Relaxed structures: F-43m GaP(110) on P-3m1 Ge2Sb2Te5(0001)

4 cells of GaP(110) on 5 of Ge2Sb2Te5(0001), with [1-10] along [1-100]; the film is strained by −2.4% and −4.4% in the plane and +1.9% along its normal. The learned potential PET-MAD placed the film on the substrate, for up to three pairs of terminations. DFT then relaxed up to 6 Å on each side of the interface, with the rest of the substrate held and the rest of the film rigid, and the same atoms of each slab alone.

The interface (40 Ga, 20 Ge, 40 P, 20 Sb and 50 Te atoms), relaxed in r2SCAN+rVV10:
170
Lattice="0 7.3495 0 -10.6082 -3.6748 0 0 0 67.2" pbc="T T F"
Te -8.483 -2.448 7.345
Te -10.605 1.227 7.345
Te -6.362 1.227 7.345
Te -2.118 1.227 7.345
Te -4.24 4.902 7.345
Sb -10.603 -3.671 9.051
Sb -8.481 0.004 9.051
Sb -4.238 0.004 9.051
Sb -6.359 3.679 9.051
Sb -2.116 3.679 9.051
Te -10.606 -1.223 11.066
Te -6.363 -1.223 11.066
Te -8.485 2.452 11.066
Te -4.241 2.452 11.066
Te -2.12 6.127 11.066
Ge -8.486 -2.45 12.726
Ge -6.365 1.225 12.726
Ge -2.122 1.225 12.726
Ge -4.243 4.9 12.726
Ge 0 4.9 12.726
Te -8.486 0 14.445
Te -4.243 0 14.445
Te 0 0 14.445
Te -6.365 3.675 14.445
Te -2.122 3.675 14.445
Ge -6.365 -1.225 16.164
Ge -8.486 2.45 16.164
Ge -4.243 2.45 16.164
Ge 0 2.45 16.164
Ge -2.122 6.125 16.164
Te -8.486 -2.45 17.823
Te -6.365 1.225 17.823
Te -2.122 1.225 17.823
Te -4.243 4.9 17.823
Te 0 4.9 17.823
Sb -8.486 0 19.852
Sb -4.243 0 19.852
Sb 0 0 19.852
Sb -6.365 3.675 19.852
Sb -2.122 3.675 19.852
Te -6.365 -1.225 21.555
Te -8.486 2.45 21.555
Te -4.243 2.45 21.555
Te 0 2.45 21.555
Te -2.122 6.125 21.555
Te -8.486 -2.45 24.665
Te -6.365 1.225 24.665
Te -2.122 1.225 24.665
Te -4.243 4.9 24.665
Te 0 4.9 24.665
Sb -8.486 0 26.368
Sb -4.243 0 26.368
Sb 0 0 26.368
Sb -6.365 3.675 26.368
Sb -2.122 3.675 26.368
Te -6.365 -1.225 28.397
Te -8.486 2.45 28.397
Te -4.243 2.45 28.397
Te 0 2.45 28.397
Te -2.122 6.125 28.397
Ge -8.486 -2.45 30.057
Ge -6.365 1.225 30.057
Ge -2.122 1.225 30.057
Ge -4.243 4.9 30.057
Ge 0 4.9 30.057
Te -8.486 0 31.775
Te -4.243 0 31.775
Te 0 0 31.775
Te -6.365 3.675 31.775
Te -2.122 3.675 31.775
Ge -6.365 -1.225 33.494
Ge -8.486 2.45 33.494
Ge -4.243 2.45 33.494
Ge 0 2.45 33.494
Ge -2.122 6.125 33.494
Te -6.363 1.237 35.121
Te -0.014 4.908 35.139
Te -8.488 -2.449 35.204
Te -2.118 1.231 35.164
Te -4.264 4.905 35.192
Sb -8.485 0.029 37.129
Sb -10.601 -3.672 37.22
Sb -4.233 0.013 37.167
Sb -6.371 3.703 37.219
Sb -2.127 3.713 37.178
Te -10.562 -1.199 38.823
Te -6.402 -1.197 38.829
Te -4.185 2.471 38.916
Te -2.192 6.14 38.915
Te -8.513 2.469 38.967
P -5.914 0.678 41.778
P -0.614 0.68 41.784
P -5.916 4.348 41.789
P -0.605 4.35 41.778
Ga -9.99 2.517 42.318
Ga -4.686 2.513 42.331
Ga -10.022 -1.162 42.394
Ga -4.72 -1.161 42.383
Ga -6.981 0.679 43.888
Ga -1.676 0.669 43.893
Ga -6.98 4.349 43.895
Ga -1.675 4.358 43.886
P -8.373 -1.161 43.996
P -8.378 2.515 43.971
P -3.065 2.514 43.974
P -3.077 6.188 43.992
Ga -9.668 -1.158 45.95
P -5.75 0.682 45.906
P -0.445 0.676 45.908
Ga -9.661 2.516 45.939
Ga -4.355 2.516 45.937
P -5.749 4.351 45.91
P -0.446 4.356 45.906
Ga -4.366 -1.158 45.951
P -8.38 -1.158 47.888
Ga -7.003 0.679 47.888
Ga -1.699 0.679 47.888
P -8.38 2.517 47.888
P -3.076 2.517 47.888
Ga -7.003 4.354 47.888
Ga -1.699 4.354 47.888
P -3.076 6.191 47.888
Ga -9.655 -1.158 49.846
Ga -4.351 -1.159 49.846
P -5.728 0.679 49.846
P -0.424 0.679 49.846
Ga -9.655 2.516 49.846
Ga -4.351 2.516 49.846
P -5.728 4.354 49.846
P -0.424 4.354 49.846
P -8.38 -1.158 51.804
Ga -7.003 0.679 51.804
Ga -1.699 0.679 51.804
P -8.38 2.517 51.804
P -3.076 2.517 51.804
Ga -7.003 4.354 51.804
Ga -1.699 4.354 51.804
P -3.076 6.191 51.804
Ga -9.655 -1.158 53.762
Ga -4.351 -1.159 53.762
P -5.728 0.679 53.761
P -0.424 0.679 53.761
Ga -9.655 2.516 53.762
Ga -4.351 2.516 53.762
P -5.728 4.354 53.761
P -0.424 4.354 53.761
P -8.407 -1.159 55.738
Ga -7.023 0.678 55.687
Ga -1.719 0.678 55.687
P -8.407 2.515 55.738
P -3.103 2.515 55.738
Ga -7.023 4.353 55.687
Ga -1.719 4.353 55.687
P -3.103 6.19 55.738
P -5.734 0.675 57.64
P -0.43 0.675 57.64
P -5.734 4.35 57.64
P -0.43 4.35 57.64
Ga -9.651 -1.162 57.76
Ga -4.347 -1.162 57.76
Ga -9.651 2.513 57.76
Ga -4.347 2.513 57.76
Ga -7.394 0.673 59.235
Ga -2.09 0.673 59.235
Ga -7.394 4.348 59.235
Ga -2.09 4.348 59.235
P -8.567 -1.165 59.872
P -8.567 2.51 59.872
P -3.263 2.51 59.872
P -3.263 6.185 59.872

The strained slab of F-43m GaP(110) alone (40 Ga and 40 P atoms), relaxed in r2SCAN+rVV10:
80
Lattice="0 7.3495 0 -10.6082 -3.6748 0 0 0 32" pbc="T T F"
P -5.917 0.68 6.934
P -0.613 0.68 6.934
P -5.917 4.355 6.934
P -0.613 4.355 6.934
Ga -10.048 -1.157 7.582
Ga -4.744 -1.157 7.582
Ga -10.048 2.518 7.582
Ga -4.744 2.517 7.582
Ga -6.99 0.681 9.05
Ga -1.686 0.681 9.05
Ga -6.99 4.356 9.05
Ga -1.686 4.355 9.05
P -8.382 -1.157 9.169
P -8.382 2.518 9.169
P -3.078 2.518 9.169
P -3.078 6.193 9.169
Ga -9.67 -1.156 11.128
Ga -4.366 -1.156 11.128
P -5.756 0.681 11.075
P -0.452 0.681 11.075
Ga -9.671 2.519 11.128
Ga -4.366 2.519 11.128
P -5.756 4.356 11.075
P -0.452 4.356 11.075
P -8.38 -1.155 13.062
Ga -7.003 0.682 13.062
Ga -1.699 0.682 13.062
P -8.38 2.519 13.062
P -3.076 2.519 13.062
Ga -7.003 4.356 13.062
Ga -1.699 4.356 13.062
P -3.076 6.194 13.062
Ga -9.655 -1.156 15.02
Ga -4.351 -1.156 15.02
P -5.728 0.682 15.02
P -0.424 0.682 15.02
Ga -9.655 2.519 15.02
Ga -4.351 2.519 15.02
P -5.728 4.357 15.02
P -0.424 4.357 15.02
P -8.38 -1.155 16.978
Ga -7.003 0.682 16.978
Ga -1.699 0.682 16.978
P -8.38 2.519 16.978
P -3.076 2.519 16.978
Ga -7.003 4.356 16.978
Ga -1.699 4.356 16.978
P -3.076 6.194 16.978
Ga -9.655 -1.156 18.936
Ga -4.351 -1.156 18.936
P -5.728 0.682 18.936
P -0.424 0.682 18.936
Ga -9.655 2.519 18.936
Ga -4.351 2.519 18.936
P -5.728 4.357 18.936
P -0.424 4.357 18.936
P -8.408 -1.157 20.913
Ga -7.023 0.681 20.862
Ga -1.719 0.681 20.862
P -8.408 2.518 20.913
P -3.104 2.518 20.913
Ga -7.023 4.356 20.862
Ga -1.719 4.356 20.862
P -3.104 6.193 20.913
P -5.734 0.678 22.815
P -0.43 0.678 22.815
P -5.734 4.353 22.815
P -0.43 4.353 22.815
Ga -9.652 -1.159 22.934
Ga -4.348 -1.159 22.934
Ga -9.652 2.516 22.934
Ga -4.348 2.516 22.934
Ga -7.394 0.676 24.41
Ga -2.09 0.676 24.41
Ga -7.394 4.351 24.41
Ga -2.09 4.351 24.41
P -8.567 -1.162 25.047
P -8.567 2.513 25.047
P -3.263 2.513 25.047
P -3.263 6.188 25.047
